Relaxed structures: P63/mmc Mg(10-10) on P4/mmm TiAlN2(001) [rock salt (100)]

8 cells of Mg(10-10) on 15 of TiAlN2(001), with [1-213] along [140]; the film is strained by −1.3% and −1.3% in the plane and +0.9% along its normal. The learned potential PET-MAD placed the film on the substrate, for up to three pairs of terminations. DFT then relaxed up to 6 Å on each side of the interface, with the rest of the substrate held and the rest of the film rigid, and the same atoms of each slab alone.

The interface (Al45Mg80N90Ti45), relaxed in r2SCAN+rVV10:
260
Lattice="2.9234 11.6935 0 -11.6935 -2.9234 0 0 0 38.4" pbc="T T F"
N -10.236 -1.461 6.887
N -7.313 -1.461 6.887
N -10.237 1.462 6.887
N -7.313 1.462 6.887
N -4.39 1.462 6.887
N -1.466 1.462 6.887
N -7.313 4.386 6.887
N -4.39 4.386 6.887
N -1.466 4.386 6.887
N -7.313 7.309 6.887
N -4.39 7.309 6.887
N -1.466 7.309 6.887
N 1.457 7.309 6.887
N -1.466 10.232 6.887
N 1.457 10.232 6.887
Al -8.771 0.003 6.974
Al -5.847 0.003 6.974
Al -2.924 0.002 6.974
Al 0 0.003 6.974
Al -8.771 2.926 6.974
Al -5.847 2.926 6.974
Al -2.924 2.926 6.974
Al 0 2.926 6.974
Al -8.771 5.849 6.974
Al -5.847 5.849 6.974
Al -2.924 5.849 6.974
Al 0 5.849 6.974
Al -5.847 8.773 6.974
Al -2.924 8.773 6.974
Al 0 8.773 6.974
Ti -10.232 -1.462 9.045
Ti -7.309 -1.462 9.045
Ti -10.232 1.462 9.045
Ti -7.309 1.462 9.045
Ti -4.386 1.462 9.045
Ti -1.462 1.462 9.045
Ti -7.309 4.385 9.045
Ti -4.386 4.385 9.045
Ti -1.462 4.385 9.045
Ti -7.309 7.308 9.045
Ti -4.386 7.308 9.045
Ti -1.462 7.308 9.045
Ti 1.461 7.308 9.045
Ti -1.462 10.232 9.045
Ti 1.461 10.232 9.045
N -8.771 0 9.052
N -5.847 0 9.052
N -2.924 0 9.052
N -0.001 0 9.052
N -8.771 2.923 9.052
N -5.847 2.923 9.052
N -2.924 2.923 9.052
N -0.001 2.923 9.052
N -8.771 5.847 9.052
N -5.847 5.847 9.052
N -2.924 5.847 9.052
N -0.001 5.846 9.052
N -5.847 8.77 9.052
N -2.924 8.77 9.052
N -0.001 8.77 9.052
N -10.232 -1.462 11.13
N -7.308 -1.462 11.13
Al -8.77 0 11.13
Al -5.847 0 11.13
Al -2.923 0 11.13
Al 0 0 11.13
N -10.232 1.462 11.13
N -7.308 1.462 11.13
N -4.385 1.462 11.13
N -1.462 1.462 11.13
Al -8.77 2.923 11.13
Al -5.847 2.923 11.13
Al -2.923 2.923 11.13
Al 0 2.923 11.13
N -7.308 4.385 11.13
N -4.385 4.385 11.13
N -1.462 4.385 11.13
Al -8.77 5.847 11.13
Al -5.847 5.847 11.13
Al -2.923 5.847 11.13
Al 0 5.847 11.13
N -7.308 7.308 11.13
N -4.385 7.308 11.13
N -1.462 7.308 11.13
N 1.462 7.308 11.13
Al -5.847 8.77 11.13
Al -2.923 8.77 11.13
Al 0 8.77 11.13
N -1.462 10.232 11.13
N 1.462 10.232 11.13
Ti -10.229 -1.46 13.227
Ti -7.311 -1.46 13.226
N -8.768 0.001 13.2
N -5.843 0.002 13.205
N -2.921 -0.001 13.204
N 0.001 0 13.207
Ti -10.229 1.459 13.226
Ti -7.304 1.465 13.229
Ti -4.377 1.464 13.231
Ti -1.46 1.46 13.228
N -8.768 2.927 13.204
N -5.844 2.925 13.207
N -2.922 2.922 13.201
N 0.001 2.921 13.204
Ti -7.305 4.392 13.231
Ti -4.385 4.384 13.23
Ti -1.464 4.377 13.23
N -8.77 5.848 13.204
N -5.847 5.847 13.201
N -2.925 5.844 13.207
N -0.001 5.843 13.204
Ti -7.309 7.309 13.228
Ti -4.392 7.305 13.231
Ti -1.464 7.305 13.228
Ti 1.461 7.311 13.226
N -5.848 8.771 13.204
N -2.926 8.768 13.204
N -0.001 8.768 13.199
Ti -1.458 10.23 13.226
Ti 1.461 10.23 13.227
N -10.225 -1.457 15.31
N -7.309 -1.453 15.293
Al -8.762 0.007 15.345
Al -5.836 0.003 15.331
Al -2.921 -0.01 15.346
N -10.222 1.46 15.293
N -7.304 1.465 15.296
N -4.366 1.464 15.311
N -1.454 1.454 15.306
Al -8.766 2.933 15.331
Al -5.832 2.936 15.341
Al 0.011 2.922 15.345
N -7.304 4.402 15.311
N -4.385 4.384 15.313
N -1.464 4.366 15.309
Al -8.778 5.847 15.347
Al -2.936 5.832 15.339
Al -0.003 5.836 15.329
N -7.315 7.315 15.306
N -4.402 7.305 15.309
N -1.464 7.305 15.294
N 1.454 7.311 15.293
Al -5.846 8.78 15.346
Al -2.932 8.766 15.33
Al -0.006 8.762 15.345
N -1.458 10.223 15.293
N 1.458 10.225 15.311
Al -11.692 -2.924 15.352
Al -2.918 2.918 15.367
Al -5.851 5.851 15.368
N -5.835 0.01 17.306
N -2.927 -0.018 17.337
N -8.758 2.932 17.307
N -5.834 2.933 17.316
N 0.019 2.928 17.334
N -8.786 5.841 17.339
N -2.934 5.834 17.31
N -0.01 5.836 17.303
N -5.839 8.787 17.336
N -2.931 8.758 17.303
N -11.691 -2.923 17.368
Ti -7.297 -1.452 17.447
N -8.74 0.028 17.364
Ti -1.436 1.438 17.435
Ti -10.22 1.47 17.447
Ti -7.264 1.504 17.419
N -2.909 2.909 17.39
N -5.858 5.859 17.39
Ti -7.33 7.332 17.437
Ti -1.504 7.263 17.418
Ti 1.45 7.298 17.443
N -0.028 8.74 17.369
Ti -1.469 10.218 17.443
Ti -10.197 -1.429 17.489
Ti -4.378 1.44 17.49
Ti -7.328 4.389 17.49
Ti -4.384 4.383 17.488
Ti -1.442 4.38 17.486
Ti -4.387 7.326 17.486
Ti 1.432 10.2 17.491
Mg -11.685 -2.917 19.666
Mg -2.525 2.56 19.744
Mg -6.198 6.231 19.738
Mg -0.341 8.42 19.828
Mg -8.386 0.374 19.851
Mg -5.829 -1.415 20.031
Mg -2.924 -0.357 20.039
Mg -10.169 2.936 20.031
Mg -9.116 5.84 20.031
Mg 0.399 2.942 20.073
Mg -5.822 9.156 20.062
Mg -4.315 4.443 20.449
Mg -5.229 1.478 20.624
Mg -7.28 3.533 20.623
Mg -1.393 5.298 20.585
Mg -3.466 7.365 20.586
Mg -1.086 1.111 22.387
Mg -7.647 7.673 22.383
Mg -6.927 -0.326 22.564
Mg -9.085 1.831 22.563
Mg 0.363 6.96 22.553
Mg -1.798 9.121 22.552
Mg -3.208 3.221 22.693
Mg -5.538 5.551 22.692
Mg -9.854 -1.096 23.127
Mg 1.126 9.884 23.127
Mg -3.971 0.325 23.306
Mg -0.303 4.002 23.296
Mg -8.434 4.787 23.305
Mg -4.756 8.456 23.295
Mg -6.169 2.59 23.39
Mg -2.567 6.192 23.36
Mg -11.672 -2.913 25.229
Mg -5.826 -1.451 25.229
Mg -8.018 0.741 25.229
Mg -2.171 2.203 25.229
Mg -10.211 2.934 25.229
Mg -4.364 4.395 25.229
Mg -6.557 6.588 25.229
Mg -0.71 8.05 25.229
Mg -8.749 -2.183 26.163
Mg -2.902 -0.722 26.163
Mg -10.941 0.009 26.163
Mg -5.094 1.471 26.163
Mg -7.287 3.664 26.163
Mg -1.44 5.125 26.163
Mg -9.479 5.856 26.163
Mg -3.633 7.318 26.163
Mg -6.922 -0.353 28.001
Mg -1.075 1.108 28.001
Mg -9.115 1.839 28.001
Mg -3.268 3.301 28.001
Mg -5.46 5.493 28.001
Mg 0.386 6.955 28.001
Mg -7.653 7.686 28.001
Mg -1.806 9.148 28.001
Mg -9.847 -1.087 28.895
Mg -4 0.374 28.895
Mg -6.192 2.567 28.895
Mg -0.345 4.029 28.895
Mg -8.385 4.759 28.895
Mg -2.538 6.221 28.895
Mg -4.731 8.414 28.895
Mg 1.116 9.875 28.895
Mg -11.674 -2.912 30.798
Mg -5.827 -1.451 30.798
Mg -8.02 0.742 30.798
Mg -2.173 2.204 30.798
Mg -10.213 2.935 30.798
Mg -4.366 4.396 30.798
Mg -6.558 6.589 30.798
Mg -0.712 8.05 30.798
Mg -8.75 -2.182 31.611
Mg -2.903 -0.72 31.611
Mg -10.943 0.011 31.611
Mg -5.096 1.472 31.611
Mg -7.288 3.665 31.611
Mg -1.442 5.127 31.611
Mg -9.481 5.857 31.611
Mg -3.634 7.319 31.611

The strained slab of P63/mmc Mg(10-10) alone (Mg80), relaxed in r2SCAN+rVV10:
80
Lattice="2.9234 11.6935 0 -11.6935 -2.9234 0 0 0 25.6" pbc="T T F"
Mg -8.016 0.736 6.853
Mg -2.169 2.197 6.855
Mg -10.209 2.928 6.853
Mg -4.362 4.39 6.854
Mg -6.555 6.582 6.854
Mg -0.707 8.044 6.854
Mg -8.747 8.775 6.854
Mg -2.9 10.236 6.853
Mg -8.747 -2.188 7.664
Mg -2.901 -0.725 7.665
Mg -10.939 0.005 7.666
Mg -5.094 1.467 7.663
Mg -7.286 3.659 7.664
Mg -1.439 5.121 7.665
Mg -9.478 5.851 7.665
Mg -3.631 7.313 7.665
Mg -6.921 -0.362 9.577
Mg -1.074 1.099 9.578
Mg -9.114 1.83 9.577
Mg -3.267 3.292 9.577
Mg -5.459 5.485 9.577
Mg 0.388 6.946 9.578
Mg -7.651 7.677 9.578
Mg -1.805 9.139 9.577
Mg -9.844 -1.093 10.46
Mg -3.998 0.369 10.46
Mg -6.19 2.561 10.459
Mg -0.344 4.023 10.46
Mg -8.382 4.753 10.459
Mg -2.536 6.215 10.46
Mg -4.728 8.408 10.46
Mg 1.118 9.87 10.459
Mg -8.018 0.735 12.331
Mg -2.171 2.196 12.331
Mg -10.21 2.927 12.331
Mg -4.363 4.389 12.331
Mg -6.556 6.581 12.331
Mg -0.709 8.043 12.331
Mg -8.748 8.774 12.331
Mg -2.902 10.235 12.331
Mg -10.94 0.003 13.265
Mg -5.094 1.464 13.265
Mg -7.286 3.657 13.265
Mg -1.439 5.118 13.265
Mg -9.479 5.849 13.265
Mg -3.632 7.311 13.265
Mg -5.824 9.504 13.265
Mg 0.022 10.965 13.265
Mg -6.921 -0.36 15.104
Mg -1.075 1.102 15.104
Mg -9.114 1.833 15.104
Mg -3.267 3.294 15.104
Mg -5.46 5.487 15.104
Mg 0.387 6.948 15.104
Mg -7.652 7.679 15.104
Mg -1.805 9.141 15.104
Mg -9.846 -1.094 15.998
Mg -3.999 0.368 15.998
Mg -6.191 2.56 15.998
Mg -0.345 4.022 15.998
Mg -8.384 4.753 15.998
Mg -2.537 6.214 15.998
Mg -4.73 8.407 15.998
Mg 1.117 9.869 15.998
Mg -11.673 -2.919 17.901
Mg -5.827 -1.457 17.901
Mg -8.019 0.735 17.901
Mg -2.172 2.197 17.901
Mg -10.212 2.928 17.901
Mg -4.365 4.389 17.901
Mg -6.558 6.582 17.901
Mg -0.711 8.044 17.901
Mg -10.942 0.004 18.714
Mg -5.095 1.466 18.714
Mg -7.288 3.658 18.714
Mg -1.441 5.12 18.714
Mg -9.48 5.851 18.714
Mg -3.633 7.312 18.714
Mg -5.826 9.505 18.714
Mg 0.021 10.967 18.714

The interface (Al45Mg80N90Ti45), relaxed in r2SCAN+rVV10:
260
Lattice="2.9234 11.6935 0 -11.6935 -2.9234 0 0 0 38.4" pbc="T T F"
Ti -10.237 -1.463 7.018
Ti -7.314 -1.463 7.018
N -8.775 0 6.968
N -5.852 0 6.968
N -2.928 0 6.968
N -0.005 0 6.968
Ti -10.237 1.46 7.018
Ti -7.314 1.46 7.018
Ti -4.39 1.46 7.018
Ti -1.467 1.46 7.018
N -8.775 2.923 6.968
N -5.852 2.923 6.968
N -2.928 2.923 6.968
N -0.005 2.923 6.968
Ti -7.314 4.384 7.018
Ti -4.39 4.384 7.018
Ti -1.467 4.384 7.018
N -8.775 5.846 6.968
N -5.852 5.846 6.968
N -2.929 5.846 6.968
N -0.005 5.846 6.968
Ti -7.314 7.307 7.018
Ti -4.39 7.307 7.018
Ti -1.467 7.307 7.018
Ti 1.457 7.307 7.018
N -5.852 8.77 6.968
N -2.929 8.77 6.968
N -0.005 8.77 6.968
Ti -1.467 10.231 7.018
Ti 1.457 10.231 7.018
N -10.233 -1.462 9.025
N -7.31 -1.462 9.025
Al -8.77 0 9.025
Al -5.846 0 9.025
Al -2.923 0 9.025
Al 0 0 9.025
N -10.233 1.462 9.025
N -7.31 1.462 9.025
N -4.386 1.462 9.025
N -1.463 1.462 9.025
Al -8.77 2.924 9.025
Al -5.846 2.924 9.025
Al -2.923 2.924 9.025
Al 0 2.924 9.025
N -7.31 4.385 9.025
N -4.386 4.385 9.025
N -1.463 4.385 9.025
Al -8.77 5.847 9.025
Al -5.846 5.847 9.025
Al -2.923 5.847 9.025
Al 0 5.847 9.025
N -7.31 7.309 9.025
N -4.386 7.309 9.025
N -1.463 7.309 9.025
N 1.46 7.309 9.025
Al -5.846 8.77 9.025
Al -2.923 8.77 9.025
Al 0 8.77 9.025
N -1.463 10.232 9.025
N 1.461 10.232 9.025
Ti -10.232 -1.462 11.104
Ti -7.308 -1.462 11.104
N -8.77 0 11.104
N -5.847 0 11.104
N -2.923 0 11.104
N 0 0 11.104
Ti -10.232 1.462 11.104
Ti -7.308 1.462 11.104
Ti -4.385 1.462 11.104
Ti -1.462 1.462 11.104
N -8.77 2.923 11.104
N -5.847 2.923 11.104
N -2.923 2.923 11.104
N 0 2.923 11.104
Ti -7.308 4.385 11.104
Ti -4.385 4.385 11.104
Ti -1.462 4.385 11.104
N -8.77 5.847 11.104
N -5.847 5.847 11.104
N -2.923 5.847 11.104
N 0 5.847 11.104
Ti -7.308 7.308 11.104
Ti -4.385 7.308 11.104
Ti -1.462 7.308 11.104
Ti 1.462 7.308 11.104
N -5.847 8.77 11.104
N -2.923 8.77 11.104
N 0 8.77 11.104
Ti -1.462 10.232 11.104
Ti 1.462 10.232 11.104
N -10.229 -1.469 13.194
N -7.307 -1.46 13.191
Al -8.77 -0.002 13.211
Al -5.838 0.008 13.216
Al -2.913 0.008 13.217
Al -0.002 0.002 13.224
N -10.232 1.46 13.181
N -7.308 1.463 13.181
N -4.378 1.469 13.184
N -1.458 1.458 13.198
Al -8.771 2.924 13.211
Al -5.839 2.933 13.217
Al -2.923 2.923 13.217
Al -0.008 2.913 13.217
N -7.311 4.392 13.194
N -4.389 4.388 13.198
N -1.469 4.378 13.184
Al -8.769 5.848 13.219
Al -5.844 5.844 13.224
Al -2.933 5.838 13.217
Al -0.009 5.838 13.216
N -7.308 7.308 13.197
N -4.392 7.31 13.194
N -1.463 7.308 13.181
N 1.46 7.306 13.191
Al -5.848 8.769 13.219
Al -2.925 8.771 13.211
Al 0.002 8.769 13.211
N -1.46 10.231 13.181
N 1.469 10.229 13.194
N -2.915 0.004 15.245
N -5.842 2.931 15.247
N -0.004 2.914 15.245
N -2.931 5.842 15.247
Ti -10.225 -1.452 15.345
Ti -7.308 -1.462 15.315
N -8.762 0.002 15.268
N -5.836 0.01 15.251
Ti -10.237 1.436 15.314
Ti -7.303 1.485 15.314
Ti -4.363 1.482 15.344
N -8.777 2.92 15.268
N -2.923 2.923 15.296
Ti -7.315 4.374 15.344
Ti -1.482 4.363 15.344
N -8.775 5.841 15.283
N -5.85 5.85 15.299
N -0.01 5.835 15.252
Ti -7.308 7.308 15.325
Ti -4.374 7.314 15.344
Ti -1.486 7.303 15.314
Ti 1.462 7.308 15.315
N -8.766 8.766 15.299
N -5.841 8.774 15.283
N -2.92 8.777 15.268
N -0.002 8.762 15.268
Ti -1.436 10.237 15.314
Ti 1.451 10.225 15.344
Ti -1.462 1.462 15.376
Ti -4.383 4.384 15.376
Al -5.8 0.045 17.321
Al -0.045 5.8 17.32
N -1.459 10.236 17.35
N -10.187 -1.464 17.404
N -7.242 -1.398 17.402
Al -8.742 0.012 17.414
N -1.411 1.41 17.445
N -10.236 1.458 17.351
N -7.303 1.463 17.35
N -4.392 1.453 17.363
Al -8.797 2.908 17.414
N -7.352 4.385 17.404
N -4.435 4.435 17.444
N -1.453 4.393 17.365
Al -5.876 5.876 17.358
N 1.397 7.242 17.401
N -7.308 7.307 17.411
N -1.463 7.303 17.352
N -4.386 7.352 17.404
Al -8.739 8.739 17.357
Al -0.013 8.742 17.415
Al -2.909 8.797 17.413
N 1.463 10.186 17.404
Al -8.811 5.804 17.488
Al -5.806 8.81 17.489
Al -2.962 -0.037 17.612
Al -5.881 2.884 17.607
Al -2.922 2.923 17.596
Al 0.037 2.961 17.616
Al -2.885 5.882 17.61
Mg -1.098 1.092 19.642
Mg -4.748 4.742 19.64
Mg -7.309 7.306 19.59
Mg -6.954 -1.114 19.702
Mg 1.112 6.952 19.706
Mg -7.672 4.347 19.849
Mg -9.866 -1.432 19.854
Mg -8.775 1.459 19.895
Mg -4.352 7.668 19.851
Mg -1.461 8.754 19.895
Mg 1.427 9.862 19.851
Mg -2.928 2.912 20.427
Mg -3.772 -0.021 20.613
Mg -5.859 2.069 20.611
Mg 0.005 3.758 20.618
Mg -2.084 5.844 20.617
Mg -6.19 6.174 22.242
Mg -8.435 8.418 22.244
Mg -7.665 0.334 22.442
Mg -9.888 2.563 22.447
Mg -0.353 7.643 22.446
Mg -2.582 9.867 22.443
Mg -1.765 1.744 22.639
Mg -4.094 4.074 22.639
Mg -9.122 5.486 23.067
Mg -5.505 9.103 23.068
Mg -10.554 -0.405 23.255
Mg -4.735 1.104 23.328
Mg -6.998 3.3 23.252
Mg -1.124 4.714 23.33
Mg -3.32 6.978 23.255
Mg 0.385 10.534 23.252
Mg -6.583 -0.744 25.158
Mg -0.737 0.718 25.158
Mg -8.776 1.448 25.158
Mg -2.929 2.91 25.158
Mg -5.122 5.103 25.158
Mg 0.725 6.564 25.158
Mg -7.314 7.295 25.158
Mg -1.467 8.757 25.158
Mg -9.506 -1.476 26.092
Mg -3.659 -0.014 26.092
Mg -5.852 2.178 26.092
Mg -0.005 3.64 26.092
Mg -8.044 4.371 26.092
Mg -2.198 5.832 26.092
Mg -4.39 8.025 26.092
Mg 1.457 9.487 26.092
Mg -7.68 0.354 27.93
Mg -1.833 1.816 27.93
Mg -9.872 2.546 27.93
Mg -4.025 4.008 27.93
Mg -6.218 6.201 27.93
Mg -0.371 7.662 27.93
Mg -8.41 8.393 27.93
Mg -2.564 9.855 27.93
Mg -10.604 -0.38 28.825
Mg -4.757 1.082 28.825
Mg -6.95 3.274 28.825
Mg -1.103 4.736 28.825
Mg -9.142 5.467 28.825
Mg -3.296 6.928 28.825
Mg -5.488 9.121 28.825
Mg 0.359 10.583 28.825
Mg -6.585 -0.743 30.727
Mg -0.738 0.718 30.727
Mg -8.778 1.449 30.727
Mg -2.931 2.911 30.727
Mg -5.123 5.104 30.727
Mg 0.723 6.565 30.727
Mg -7.316 7.296 30.727
Mg -1.469 8.758 30.727
Mg -9.508 -1.475 31.541
Mg -3.661 -0.013 31.541
Mg -5.854 2.18 31.541
Mg -0.007 3.641 31.541
Mg -8.046 4.372 31.541
Mg -2.199 5.834 31.541
Mg -4.392 8.026 31.541
Mg 1.455 9.488 31.541
